Trigonal Nb3V3IrAu from first principles

Nb3V3IrAu was built from V6IrAu (Pm-3; itself a constructed crystal) by replacing 50% of the V by Nb in an ordered pattern.

How was it computed?
Structure relaxed by r2SCAN in our DFT code. Also run on that structure: LDA (VASP). Relaxed separately: the hybrid HSE06 (our DFT code) and the machine-learned potential PET-OMat-S.

Computing times, on virtual CPUs of a shared AMD EPYC server
Method | k-points | One run
r2SCAN (our DFT code) | 8×8×8 | 2.2 min on 1 CPU
r2SCAN (VASP) | 8×8×8 | not given
LDA (VASP) | 8×8×8 | not given
r2SCAN+SOC (our DFT code) | 8×8×8 | 3.5 min on 2 CPUs
HSE06 (our DFT code) | 7×7×7 | 70 s on 8 CPUs
PET-OMat-S | n/a | under 1 s on 1 CPU
One run is the wall time to compute the 8-atom cell from scratch, at fixed geometry with those k-points, plus any analysis of its bands, orbitals and charges, which differs between methods.

HSE06 tends to make a metal's bands too wide and its moments too large, so a GGA is often nearer to measurement. The density of states is a broadened average over interpolated bands, and can be 20% or more from the value at the Fermi level itself.

Where are the atoms?
data_Nb3V3IrAu
_symmetry_space_group_name_H-M 'R3'
_symmetry_Int_Tables_number 146
_cell_length_a 7.066
_cell_length_b 7.066
_cell_length_c 8.676
_cell_angle_alpha 90
_cell_angle_beta 90
_cell_angle_gamma 120
loop_
_atom_site_label
_atom_site_fract_x
_atom_site_fract_y
_atom_site_fract_z
V1 0.2464 0.2446 0.2482
Nb1 0.4116 0.0828 0.0855
Ir1 0 0 0.0037
Au1 0 0 0.4951

What is known of its stability?
At 0 K, PBEsol in our DFT code finds no imaginary vibration at the zone centre. Its r2SCAN energy of mixing from V6IrAu and Nb6IrAu in the Pm-3 structure is +42 meV/atom.

What does the calculation predict?
Property | r2SCAN | HSE06 | PET-OMat-S | LDA
Formation energy (eV/atom) | −0.270 | −0.279 | −0.212 | n/a
Volume per atom (Å³) | 15.63 | 15.47 | 15.91 | n/a
Bulk modulus (GPa) | 218 | 224 | 195 | n/a
Density of states within 0.4 eV of E_F (states/eV per atom) | 1.00 | 0.77 | n/a | 1.09
Shear modulus (GPa) | 93 | 97 | 76 | n/a
Debye temperature from elasticity (K) | 388 | 396 | 354 | n/a

It has no band gap in r2SCAN, and the states at the Fermi level are mainly V d and Nb d. It has none in HSE06 either.